Relaxed structures: Hf3VZn8

In Hf3VZn8, one Zn atom in 24 (site 2 of 4) was replaced by Al or Ga. All runs used one cell of 36 atoms, in which the atoms and the lattice relaxed.

Hf3VZn8 (Cm), spin-polarized, relaxed in PBEsol:
{"group": "Cm", "cell": {"a": 8.749, "b": 5.051, "c": 8.767, "beta": 109.42}, "sites": [["Hf", "2a", 0.0008, 0, 0.0023], ["Hf", "2a", 0.374, 0.5, 0.6219], ["Hf", "2a", 0.4937, 0, 0.4813], ["V", "2a", 0.3716, 0, 0.1148], ["Zn", "2a", 0.1852, 0, 0.5556], ["Zn", "2a", 0.1855, 0.5, 0.0564], ["Zn", "2a", 0.4345, 0.5, 0.3046], ["Zn", "2a", 0.4353, 0, 0.8072], ["Zn", "4b", 0.185, 0.2504, 0.3046], ["Zn", "4b", 0.1859, 0.2494, 0.8072]]}

Hf3VZn8 (Cm), spin-polarized, relaxed in r2SCAN (doubtful):
{"group": "Cm", "cell": {"a": 8.809, "b": 5.085, "c": 8.851, "beta": 109.36}, "sites": [["Hf", "2a", 0.0002, 0, 0.0004], ["Hf", "2a", 0.3733, 0.5, 0.6198], ["Hf", "2a", 0.4946, 0, 0.4839], ["V", "2a", 0.372, 0, 0.116], ["Zn", "2a", 0.1852, 0.5, 0.0557], ["Zn", "2a", 0.1853, 0, 0.5557], ["Zn", "2a", 0.4348, 0.5, 0.3052], ["Zn", "2a", 0.4354, 0, 0.8069], ["Zn", "4b", 0.1851, 0.2504, 0.3051], ["Zn", "4b", 0.1858, 0.2496, 0.8069]]}

Hf3VZn8 (Cm), spin-polarized, relaxed in HSE06 (doubtful):
{"group": "Cm", "cell": {"a": 8.898, "b": 5.137, "c": 8.944, "beta": 109.36}, "sites": [["Hf", "2a", 0.3732, 0.5, 0.6194], ["Hf", "2a", 0.4947, 0, 0.4842], ["Hf", "2a", 0.4999, 0.5, 0.9995], ["V", "2a", 0.3723, 0, 0.1172], ["Zn", "2a", 0.185, 0.5, 0.0549], ["Zn", "2a", 0.1854, 0, 0.5561], ["Zn", "2a", 0.435, 0.5, 0.3057], ["Zn", "2a", 0.4354, 0, 0.8065], ["Zn", "4b", 0.1852, 0.2502, 0.3056], ["Zn", "4b", 0.1856, 0.2498, 0.8065]]}

Al substituting for Zn (site 2 of 4) in Hf3VZn8 (Cm), 1 in 24, spin-polarized, relaxed in PBEsol:
36
Lattice="-7.5803 -4.3765 0.0012 -0.0006 -8.7521 0.0006 2.5258 1.4582 8.2828" pbc="T T T"
Hf -5.055 -8.751 0.019
Hf -2.527 -4.378 0.019
Hf 0.002 0.001 0.019
Zn -2.532 -7.285 0.466
Zn -5.053 -2.918 0.466
Zn 0.004 -2.926 0.466
V -2.524 -1.457 0.943
V -5.057 -5.833 0.959
V -0.001 -5.839 0.959
Zn -5.046 -10.212 2.52
Zn -6.321 -8.029 2.523
Zn -3.793 -8.017 2.52
Zn -1.274 -8.018 2.502
Zn -2.534 -5.836 2.522
Zn -1.26 -3.652 2.519
Zn -6.308 -3.642 2.505
Zn -3.787 -3.64 2.519
Zn -0.001 -1.47 2.501
Hf -5.054 -5.835 3.994
Hf 0 -5.835 3.993
Hf -2.526 -1.459 3.992
Zn -5.054 -8.753 4.604
Zn -2.528 -4.376 4.603
Al -0.001 -0.001 4.608
Hf -2.53 -7.293 5.147
Hf -5.053 -2.917 5.146
Hf -0.001 -2.92 5.146
Zn -3.797 -9.482 6.689
Zn -5.052 -7.3 6.688
Zn -0.002 -7.29 6.707
Zn -3.785 -5.106 6.689
Zn -1.268 -5.101 6.688
Zn 1.265 -5.1 6.689
Zn -2.531 -2.923 6.688
Zn -1.267 -0.732 6.706
Zn 1.266 -0.732 6.707

Al substituting for Zn (site 2 of 4) in Hf3VZn8 (Cm), 1 in 24, spin-polarized, relaxed in r2SCAN:
36
Lattice="-7.638 -4.4098 0.0003 0.0002 -8.82 0.0001 2.5458 1.4698 8.3496" pbc="T T T"
Hf -5.095 -8.819 0.003
Hf -2.547 -4.413 0.003
Hf 0.001 0.001 0.003
Zn -2.55 -7.341 0.463
Zn -5.093 -2.94 0.463
Zn 0.005 -2.948 0.463
V -5.093 -5.879 0.972
V 0 -5.881 0.972
V -2.544 -1.469 0.958
Zn -5.084 -10.29 2.548
Zn -3.822 -8.079 2.549
Zn -1.283 -8.08 2.53
Zn -6.355 -3.669 2.533
Zn -3.815 -3.668 2.548
Zn -1.269 -3.681 2.548
Zn -0.001 -1.481 2.529
Zn -6.369 -8.09 2.552
Zn -2.553 -5.88 2.552
Hf -5.095 -5.878 4.04
Hf 0 -5.883 4.04
Hf -2.543 -1.468 4.04
Zn -5.092 -8.821 4.642
Zn -2.546 -4.41 4.641
Al -0.001 0 4.646
Hf -2.544 -7.351 5.18
Hf -5.095 -2.942 5.179
Hf 0 -2.937 5.18
Zn -3.824 -9.557 6.736
Zn -5.087 -7.354 6.736
Zn -3.814 -5.147 6.737
Zn -1.274 -5.139 6.735
Zn 1.274 -5.139 6.737
Zn -2.551 -2.944 6.736
Zn 0 -7.343 6.752
Zn -1.28 -0.739 6.752
Zn 1.279 -0.739 6.752

Al substituting for Zn (site 2 of 4) in Hf3VZn8 (Cm), 1 in 24, spin-polarized, relaxed in HSE06:
36
Lattice="-7.7138 -4.4536 0.0002 0.0011 -8.909 0.0001 2.5711 1.4844 8.4381" pbc="T T T"
Zn -2.576 -7.413 0.461
Zn -5.144 -2.97 0.462
Zn 0.007 -2.98 0.461
V -5.144 -5.937 0.992
V 0.001 -5.942 0.992
V -2.568 -1.483 0.977
Zn -5.133 -10.392 2.581
Zn -6.431 -8.172 2.585
Zn -3.86 -8.16 2.581
Zn -1.294 -8.162 2.559
Zn -2.578 -5.939 2.585
Zn -6.419 -3.706 2.564
Zn -3.852 -3.705 2.58
Zn -1.282 -3.719 2.581
Zn -0.001 -1.494 2.559
Hf -5.15 -5.934 4.084
Hf 0 -5.948 4.083
Hf -2.564 -1.48 4.084
Zn -5.142 -8.909 4.694
Zn -2.571 -4.454 4.694
Al 0 0 4.698
Hf -2.564 -7.427 5.234
Hf -5.149 -2.973 5.232
Hf 0.001 -2.963 5.234
Zn -3.861 -9.654 6.802
Zn -5.137 -7.426 6.801
Zn 0.001 -7.416 6.82
Zn -3.852 -5.2 6.803
Zn -1.284 -5.191 6.801
Zn 1.286 -5.191 6.803
Zn -2.576 -2.972 6.802
Zn -1.293 -0.746 6.82
Zn 1.293 -0.747 6.82
Hf -2.574 -7.423 8.434
Hf -5.141 -2.968 8.434
Hf -0.001 -2.973 8.433

Ga substituting for Zn (site 2 of 4) in Hf3VZn8 (Cm), 1 in 24, spin-polarized, relaxed in PBEsol:
36
Lattice="-7.5707 -4.3709 0.0014 -0.0005 -8.741 0.0007 2.5224 1.4563 8.2903" pbc="T T T"
Hf -5.049 -8.74 0.021
Hf -2.524 -4.372 0.02
Hf 0.002 0.001 0.012
Zn -2.536 -7.264 0.467
Zn -5.047 -2.914 0.467
Zn 0.012 -2.934 0.466
V -5.05 -5.827 0.959
V -0.001 -5.83 0.959
V -2.522 -1.456 0.954
Zn -5.043 -10.2 2.526
Zn -6.312 -8.015 2.531
Zn -3.785 -8.01 2.526
Zn -1.271 -8.009 2.49
Zn -2.528 -5.829 2.531
Zn -6.302 -3.638 2.496
Zn -3.785 -3.638 2.526
Zn -1.259 -3.643 2.526
Zn -0.002 -1.466 2.489
Hf -5.052 -5.826 3.998
Hf -0.001 -5.832 3.997
Hf -2.519 -1.455 3.998
Zn -5.048 -8.743 4.608
Zn -2.525 -4.37 4.608
Ga -0.001 -0.001 4.611
Hf -2.518 -7.289 5.152
Hf -5.056 -2.919 5.15
Hf -0.001 -2.906 5.151
Zn -3.79 -9.469 6.691
Zn -5.047 -7.289 6.687
Zn -0.002 -7.283 6.728
Zn -3.783 -5.099 6.691
Zn -1.266 -5.096 6.687
Zn 1.263 -5.096 6.69
Zn -2.526 -2.918 6.69
Zn -1.263 -0.729 6.725
Zn 1.262 -0.73 6.728

Ga substituting for Zn (site 2 of 4) in Hf3VZn8 (Cm), 1 in 24, spin-polarized, relaxed in r2SCAN:
36
Lattice="-7.6264 -4.4031 0.0007 0.0001 -8.8064 0.0004 2.5415 1.4674 8.3628" pbc="T T T"
Hf -5.086 -8.806 0.004
Hf -2.543 -4.405 0.003
Zn -2.553 -7.319 0.464
Zn 0.011 -2.955 0.464
Zn -5.085 -2.936 0.464
V -5.084 -5.87 0.973
V 0.001 -5.871 0.972
V -2.542 -1.467 0.969
Zn -1.28 -8.069 2.516
Zn -6.348 -3.665 2.522
Zn -0.001 -1.477 2.516
Zn -5.08 -10.276 2.555
Zn -6.357 -8.074 2.56
Zn -3.813 -8.07 2.555
Zn -2.545 -5.872 2.559
Zn -3.813 -3.665 2.555
Zn -1.268 -3.67 2.555
Hf -5.09 -5.868 4.05
Hf 0 -5.878 4.05
Hf -2.537 -1.465 4.051
Zn -5.084 -8.807 4.649
Zn -2.543 -4.402 4.649
Ga -0.001 0 4.653
Hf -2.534 -7.344 5.186
Hf -5.094 -2.941 5.185
Hf 0 -2.926 5.186
Zn -3.817 -9.542 6.744
Zn -5.081 -7.342 6.741
Zn -3.81 -5.139 6.744
Zn -1.273 -5.133 6.74
Zn 1.271 -5.133 6.744
Zn -2.545 -2.938 6.743
Zn 0 -7.334 6.782
Zn -1.275 -0.736 6.779
Zn 1.275 -0.737 6.781
Hf -5.083 -2.935 8.36

Ga substituting for Zn (site 2 of 4) in Hf3VZn8 (Cm), 1 in 24, spin-polarized, relaxed in HSE06:
36
Lattice="-7.7028 -4.4472 0.0008 0.0009 -8.8959 0.0004 2.567 1.482 8.4518" pbc="T T T"
Zn -2.578 -7.392 0.462
Zn -5.137 -2.966 0.463
Zn 0.013 -2.986 0.462
V -5.135 -5.929 0.992
V 0.002 -5.932 0.991
V -2.567 -1.482 0.989
Zn -1.291 -8.152 2.547
Zn -0.001 -1.49 2.547
Zn -5.132 -10.379 2.588
Zn -6.42 -8.156 2.593
Zn -3.851 -8.153 2.588
Zn -2.569 -5.93 2.592
Zn -6.413 -3.703 2.553
Zn -3.851 -3.703 2.587
Zn -1.282 -3.707 2.587
Hf -5.144 -5.926 4.095
Hf 0 -5.941 4.094
Hf -2.56 -1.478 4.096
Zn -5.134 -8.897 4.702
Zn -2.568 -4.447 4.702
Ga -0.001 0 4.705
Hf -2.557 -7.419 5.24
Hf -5.147 -2.971 5.24
Hf 0 -2.954 5.24
Zn -3.853 -9.639 6.811
Zn -5.132 -7.414 6.807
Zn 0 -7.408 6.85
Zn -3.849 -5.192 6.811
Zn -1.283 -5.186 6.807
Zn 1.283 -5.186 6.811
Zn -2.57 -2.966 6.81
Zn -1.288 -0.744 6.848
Zn 1.288 -0.744 6.85
Hf -2.571 -7.413 8.448
Hf -5.133 -2.964 8.442
Hf -0.001 -2.969 8.448
